Relaxed surfaces of Lu2OsAl3 (P63/mmc)

Miller indices refer to the conventional cell with roughly a = 5.4 Å, c = 8.6 Å. A slab's termination, or an adsorbate's site, needn't be the most stable one. Unless it was free, the lattice is the bulk crystal's, which may come from another functional.

A (10-10) slab (18 Al, 12 Lu and 6 Os atoms), relaxed in r2SCAN:
36
Lattice="5.3738 0 0 0 8.7086 0 0 0 27.6504" pbc="T T F"
Al 2.687 6.531 7.578
Lu 0 4.832 7.684
Lu 0 8.231 7.684
Al 1.368 2.177 8.412
Al 4.006 2.177 8.412
Os 2.687 0.017 9.206
Os 2.687 4.337 9.206
Al 1.369 6.531 9.895
Al 4.005 6.531 9.895
Lu 0 0.469 10.747
Al 2.687 2.177 10.694
Lu 0 3.885 10.747
Lu 2.687 4.827 12.258
Al 0 6.531 12.303
Lu 2.687 8.236 12.258
Al 1.319 2.177 13.08
Al 4.055 2.177 13.08
Os 0 0 13.825
Os 0 4.354 13.825
Al 1.319 6.531 14.571
Al 4.055 6.531 14.571
Al 0 2.177 15.348
Lu 2.687 0.472 15.393
Lu 2.687 3.882 15.393
Lu 0 4.823 16.903
Lu 0 8.24 16.903
Al 2.687 6.531 16.957
Al 1.369 2.177 17.756
Al 4.005 2.177 17.756
Os 2.687 4.371 18.444
Os 2.687 8.692 18.444
Al 1.368 6.531 19.238
Al 4.006 6.531 19.238
Lu 0 0.477 19.966
Lu 0 3.877 19.966
Al 2.687 2.177 20.073

A (21-30) slab (36 Al, 24 Lu and 12 Os atoms), relaxed in r2SCAN:
72
Lattice="8.7086 0 0 0 14.2179 0 0 0 26.9058" pbc="T T F"
Al 6.531 10.827 7.865
Al 2.177 9.305 8.104
Lu 4.808 13.216 8.656
Lu 8.255 13.216 8.656
Al 2.177 11.728 8.892
Al 6.531 1.455 9.296
Os -0.001 10.294 9.296
Os 4.355 10.294 9.296
Al 6.531 8.794 9.414
Lu 0.461 7.321 9.606
Lu 3.894 7.321 9.606
Al 2.177 0.005 9.749
Lu 4.815 3.876 10.129
Lu 8.248 3.876 10.129
Al 6.531 11.195 10.439
Al 2.177 2.451 10.573
Al 2.177 9.796 10.661
Os 0.019 0.961 10.911
Os 4.336 0.961 10.911
Al 6.531 6.539 10.86
Al 2.177 5.089 11.115
Al 6.531 13.757 11.199
Lu 0.461 12.187 11.568
Lu 3.893 12.187 11.568
Al 6.531 2.028 11.885
Lu 4.817 9.182 12.034
Lu 8.246 9.182 12.034
Al 2.177 7.594 12.232
Al 2.177 0.472 12.321
Os 0.001 6.088 12.363
Os 4.353 6.088 12.363
Al 6.531 4.595 12.676
Lu 0.466 3.031 13.082
Lu 3.888 3.031 13.082
Al 6.531 11.724 13.106
Al 2.177 10.186 13.366
Al 6.531 7.078 13.54
Lu 4.82 0.015 13.824
Lu 8.243 0.015 13.824
Al 2.177 5.54 13.8
Al 2.177 12.67 14.23
Os 4.356 11.176 14.543
Os 8.707 11.176 14.543
Al 6.531 2.575 14.584
Al 6.531 9.67 14.674
Lu 0.463 8.082 14.871
Lu 3.892 8.082 14.871
Al 2.177 1.018 15.021
Lu 4.815 5.077 15.338
Lu 8.248 5.077 15.338
Al 2.177 3.508 15.707
Al 6.531 12.176 15.791
Os 4.373 2.086 15.995
Os 8.69 2.086 15.995
Al 2.177 10.726 16.046
Al 6.531 7.468 16.245
Al 6.531 0.596 16.333
Al 2.177 6.069 16.467
Lu 0.461 13.389 16.777
Lu 3.894 13.389 16.777
Al 6.531 3.042 17.156
Lu 4.815 9.944 17.3
Lu 8.248 9.944 17.3
Al 2.177 8.47 17.492
Al 2.177 1.591 17.61
Os 0.001 6.97 17.61
Os 4.354 6.97 17.61
Al 6.531 5.536 18.014
Lu 0.454 4.048 18.249
Lu 3.9 4.048 18.249
Al 6.531 7.96 18.801
Al 2.177 6.438 19.041

A (11-20) slab (24 Al, 16 Lu and 8 Os atoms), relaxed in r2SCAN:
48
Lattice="8.7086 0 0 0 9.3078 0 0 0 25.9319" pbc="T T F"
Al 6.531 0.735 7.788
Al 2.177 8.573 7.788
Al 2.177 1.494 9.022
Lu 4.815 2.935 8.959
Lu 8.248 2.935 8.959
Lu 0.461 6.373 8.959
Lu 3.893 6.373 8.959
Al 6.531 7.814 9.022
Os 0 0 9.126
Os 4.354 0 9.126
Al 2.177 3.934 10.097
Al 6.531 5.373 10.097
Al 6.531 0.722 10.401
Al 2.177 8.586 10.401
Os 0 4.654 11.495
Os 4.354 4.654 11.495
Al 6.531 3.134 11.601
Al 2.177 6.174 11.601
Lu 0.466 1.528 11.667
Lu 3.888 1.528 11.667
Lu 4.821 7.779 11.667
Lu 8.242 7.779 11.667
Al 2.177 3.863 12.814
Al 6.531 5.445 12.814
Al 6.531 0.791 13.118
Al 2.177 8.516 13.118
Al 2.177 1.52 14.331
Lu 4.821 3.125 14.265
Lu 8.242 3.125 14.265
Lu 0.466 6.182 14.265
Lu 3.888 6.182 14.265
Al 6.531 7.788 14.331
Os 0 0 14.437
Os 4.354 0 14.437
Al 2.177 3.932 15.531
Al 6.531 5.376 15.531
Al 6.531 0.72 15.834
Al 2.177 8.588 15.834
Os 0 4.654 16.805
Os 4.354 4.654 16.805
Al 6.531 3.16 16.91
Al 2.177 6.148 16.91
Lu 0.461 1.719 16.973
Lu 3.893 1.719 16.973
Lu 4.815 7.589 16.973
Lu 8.248 7.589 16.973
Al 2.177 3.919 18.144
Al 6.531 5.389 18.144

A (20-21) slab (30 Al, 20 Lu and 10 Os atoms), relaxed in r2SCAN with the first 24 atoms held:
60
Lattice="5.3738 0 0 2.6869 18.0283 0 0 0 26.5138" pbc="T T F"
Lu 5.374 7.271 11.271
Lu 2.687 2.664 11.646
Al 2.687 8.923 11.679
Al 4.002 17.925 11.726
Al 6.745 17.925 11.726
Os 2.687 15.626 11.898
Al 5.374 4.299 12.116
Lu 5.374 10.559 12.15
Al 4.002 13.326 12.069
Al 6.745 13.326 12.069
Lu 2.687 5.952 12.524
Os 5.374 1.804 13.022
Lu 5.374 15.684 13.519
Lu 2.687 11.077 13.894
Al 2.687 17.337 13.927
Al 1.316 8.31 13.974
Al 4.058 8.31 13.974
Os 5.374 6.011 14.146
Al 1.316 3.711 14.318
Al 4.058 3.711 14.318
Lu 2.687 0.944 14.398
Al 5.374 12.713 14.364
Lu 2.687 14.365 14.772
Os 5.374 10.217 15.27
Al 2.687 5.285 7.742
Lu 5.373 7.103 8.174
Os 2.686 2.988 8.922
Lu 2.688 16.787 9.204
Al 2.687 0.438 9.264
Lu 5.374 12.276 9.437
Al 4.013 9.525 9.457
Al 6.735 9.525 9.457
Os 2.687 7.223 9.579
Lu 5.373 2.213 9.724
Al 2.687 13.859 9.758
Al 1.38 4.932 9.926
Al 3.993 4.932 9.926
Lu 5.375 15.526 10.331
Os 2.687 11.39 10.808
Lu 2.688 6.032 15.787
Lu 5.374 1.47 16.13
Al 5.374 7.696 16.178
Al 4.058 16.707 16.257
Al 6.69 16.706 16.257
Os 5.374 14.415 16.374
Lu 2.687 9.372 16.543
Al 2.687 3.076 16.57
Al 4.021 12.152 16.551
Al 6.726 12.152 16.551
Lu 5.374 4.79 17.229
Os 2.687 0.618 17.49
Lu 2.687 14.5 17.99
Lu 5.375 9.873 18.197
Os 2.687 4.884 18.322
Al 1.385 7.139 18.512
Al 3.99 7.139 18.512
Al 5.374 16.117 18.505
Al 1.382 2.557 18.772
Al 3.992 2.558 18.772
Lu 2.687 17.797 18.842
